Relaxed crystal structures

Sc4SeS3 (Cmmm), relaxed in r2SCAN:
{"group": "Cmmm", "cell": {"a": 7.48, "b": 10.549, "c": 3.724}, "sites": [["Sc", "4g", 0.2283, 0, 0], ["Sc", "4j", 0, 0.2384, 0.5], ["Se", "2c", 0.5, 0, 0.5], ["S", "2d", 0, 0, 0.5], ["S", "4e", 0.25, 0.25, 0]]}

Sc4SiS2 (Cmmm), relaxed in r2SCAN:
{"group": "Cmmm", "cell": {"a": 7.326, "b": 10.417, "c": 3.722}, "sites": [["Sc", "4g", 0.2476, 0, 0], ["Sc", "4j", 0, 0.2518, 0.5], ["Si", "2c", 0.5, 0, 0.5], ["S", "4e", 0.25, 0.25, 0]]}

Sc5Bi4Se (I4/mmm), relaxed in r2SCAN:
{"group": "I4/mmm", "cell": {"a": 4.187, "c": 29.495}, "sites": [["Sc", "2a", 0, 0, 0], ["Sc", "4e", 0, 0, 0.2013], ["Sc", "4e", 0, 0, 0.4073], ["Bi", "4e", 0, 0, 0.099], ["Bi", "4e", 0, 0, 0.3031], ["Se", "2b", 0, 0, 0.5]]}

Sc5Bi4Se (R-3m), relaxed in r2SCAN:
{"group": "R-3m", "cell": {"a": 4.167, "c": 51.287}, "sites": [["Se", "3a", 0, 0, 0], ["Sc", "6c", 0, 0, 0.0979], ["Bi", "6c", 0, 0, 0.2011], ["Sc", "6c", 0, 0, 0.3042], ["Bi", "6c", 0, 0, 0.3968], ["Sc", "3b", 0, 0, 0.5]]}

Sc6Te2Se (P-62m), relaxed in r2SCAN:
{"group": "P-62m", "cell": {"a": 7.678, "c": 3.811}, "sites": [["Sc", "3g", 0.2485, 0, 0.5], ["Sc", "3f", 0.6025, 0, 0], ["Se", "1a", 0, 0, 0], ["Te", "2d", "1/3", "2/3", 0.5]]}

Sc6AsTe2 (P-62m), no spin, relaxed in r2SCAN:
{"group": "P-62m", "cell": {"a": 7.654, "c": 3.867}, "sites": [["Sc", "3g", 0.244, 0, 0.5], ["Sc", "3f", 0.6046, 0, 0], ["As", "1a", 0, 0, 0], ["Te", "2d", "1/3", "2/3", 0.5]]}

Sc4SbS3 (Cmmm), relaxed in r2SCAN:
{"group": "Cmmm", "cell": {"a": 7.676, "b": 10.783, "c": 3.781}, "sites": [["Sc", "4g", 0.2247, 0, 0], ["Sc", "4j", 0, 0.2381, 0.5], ["Sb", "2c", 0.5, 0, 0.5], ["S", "2d", 0, 0, 0.5], ["S", "4e", 0.25, 0.25, 0]]}

Sc4TeS3 (Cmmm), no spin, relaxed in r2SCAN:
{"group": "Cmmm", "cell": {"a": 7.687, "b": 10.781, "c": 3.786}, "sites": [["Sc", "4g", 0.2132, 0, 0], ["Sc", "4j", 0, 0.2306, 0.5], ["Te", "2c", 0.5, 0, 0.5], ["S", "2d", 0, 0, 0.5], ["S", "4e", 0.25, 0.25, 0]]}

Sc4SiS3 (Cmmm), no spin, relaxed in r2SCAN:
{"group": "Cmmm", "cell": {"a": 7.498, "b": 10.586, "c": 3.723}, "sites": [["Sc", "4g", 0.253, 0, 0], ["Sc", "4j", 0, 0.2537, 0.5], ["Si", "2c", 0.5, 0, 0.5], ["S", "2d", 0, 0, 0.5], ["S", "4e", 0.25, 0.25, 0]]}

Sc4SiS2 (Pnma), no spin, relaxed in r2SCAN:
{"group": "Pnma", "cell": {"a": 12.315, "b": 3.709, "c": 11.882}, "sites": [["Sc", "4c", 0.0266, 0.25, 0.2574], ["Sc", "4c", 0.2487, 0.25, 0.6971], ["Sc", "4c", 0.6269, 0.25, 0.5249], ["Sc", "4c", 0.8801, 0.25, 0.5192], ["Si", "4c", 0.24, 0.25, 0.3614], ["S", "4c", 0.0592, 0.25, 0.6202], ["S", "4c", 0.4388, 0.25, 0.6113]]}
